Relaxed crystal structures

MgSb2Te4 (R-3m), relaxed in vdW-DF-cx:
{"group": "R-3m", "cell": {"a": 4.283, "c": 40.31}, "sites": [["Mg", "3a", 0, 0, 0], ["Sb", "6c", 0, 0, 0.4242], ["Te", "6c", 0, 0, 0.1327], ["Te", "6c", 0, 0, 0.2926]]}

MgAs2Te4 (R-3m), relaxed in vdW-DF-cx:
{"group": "R-3m", "cell": {"a": 4.111, "c": 39.098}, "sites": [["Mg", "3a", 0, 0, 0], ["As", "6c", 0, 0, 0.4251], ["Te", "6c", 0, 0, 0.131], ["Te", "6c", 0, 0, 0.289]]}

MgAs2Te2Se2 (R-3m), relaxed in vdW-DF-cx:
{"group": "R-3m", "cell": {"a": 3.947, "c": 38.437}, "sites": [["Mg", "3a", 0, 0, 0], ["As", "6c", 0, 0, 0.4181], ["Te", "6c", 0, 0, 0.1266], ["Se", "6c", 0, 0, 0.2935]]}

MgSb2Te2Se2 (R-3m), relaxed in vdW-DF-cx:
{"group": "R-3m", "cell": {"a": 4.121, "c": 39.459}, "sites": [["Mg", "3a", 0, 0, 0], ["Sb", "6c", 0, 0, 0.4179], ["Te", "6c", 0, 0, 0.1293], ["Se", "6c", 0, 0, 0.2964]]}

MgSb2Te4 (R-3m), relaxed in vdW-DF-cx:
{"group": "R-3m", "cell": {"a": 4.262, "c": 41.457}, "sites": [["Mg", "3a", 0, 0, 0], ["Sb", "6c", 0, 0, 0.2446], ["Te", "6c", 0, 0, 0.1295], ["Te", "6c", 0, 0, 0.3731]]}

MgAs2Te4 (R-3m), relaxed in vdW-DF-cx:
{"group": "R-3m", "cell": {"a": 4.087, "c": 40.272}, "sites": [["Mg", "3a", 0, 0, 0], ["As", "6c", 0, 0, 0.2439], ["Te", "6c", 0, 0, 0.1278], ["Te", "6c", 0, 0, 0.3766]]}

Mg4Sb2Te (R-3m), relaxed in vdW-DF-cx:
{"group": "R-3m", "cell": {"a": 4.472, "c": 31.768}, "sites": [["Te", "3a", 0, 0, 0], ["Mg", "6c", 0, 0, 0.3856], ["Mg", "6c", 0, 0, 0.137], ["Sb", "6c", 0, 0, 0.23]]}

Bi2MgTe4 (R-3m), relaxed in vdW-DF-cx:
{"group": "R-3m", "cell": {"a": 4.326, "c": 41.99}, "sites": [["Mg", "3a", 0, 0, 0], ["Bi", "6c", 0, 0, 0.2447], ["Te", "6c", 0, 0, 0.1301], ["Te", "6c", 0, 0, 0.3719]]}

MgSb2Te4 (R-3m), relaxed in r2SCAN+D4:
{"group": "R-3m", "cell": {"a": 4.274, "c": 42.098}, "sites": [["Mg", "3a", 0, 0, 0], ["Sb", "6c", 0, 0, 0.2459], ["Te", "6c", 0, 0, 0.1271], ["Te", "6c", 0, 0, 0.3722]]}

MgAs2Te2Se2 (R-3m), relaxed in vdW-DF-cx:
{"group": "R-3m", "cell": {"a": 3.936, "c": 39.011}, "sites": [["Mg", "3a", 0, 0, 0], ["As", "6c", 0, 0, 0.2495], ["Te", "6c", 0, 0, 0.1251], ["Se", "6c", 0, 0, 0.3727]]}

MgAs2Te2Se2 (R-3m), relaxed in vdW-DF-cx:
{"group": "R-3m", "cell": {"a": 3.937, "c": 76.772}, "sites": [["Se", "3a", 0, 0, 0], ["Se", "3b", 0, 0, 0.5], ["Mg", "6c", 0, 0, 0.3538], ["Se", "6c", 0, 0, 0.2929], ["As", "6c", 0, 0, 0.063], ["Te", "6c", 0, 0, 0.4173], ["Te", "6c", 0, 0, 0.2096], ["As", "6c", 0, 0, 0.1451]]}

MgAs2Te2Se2 (Pnma), relaxed in vdW-DF-cx:
{"group": "Pnma", "cell": {"a": 10.857, "b": 3.937, "c": 17.573}, "sites": [["Mg", "4c", 0.3227, 0.25, 0.3394], ["As", "4c", 0.1559, 0.25, 0.0229], ["As", "4c", 0.0323, 0.75, 0.3726], ["Se", "4c", 0.1851, 0.75, 0.2738], ["Te", "4c", 0.3797, 0.25, 0.1748], ["Te", "4c", 0.1799, 0.25, 0.4825], ["Se", "4c", 0.4684, 0.75, 0.4066]]}
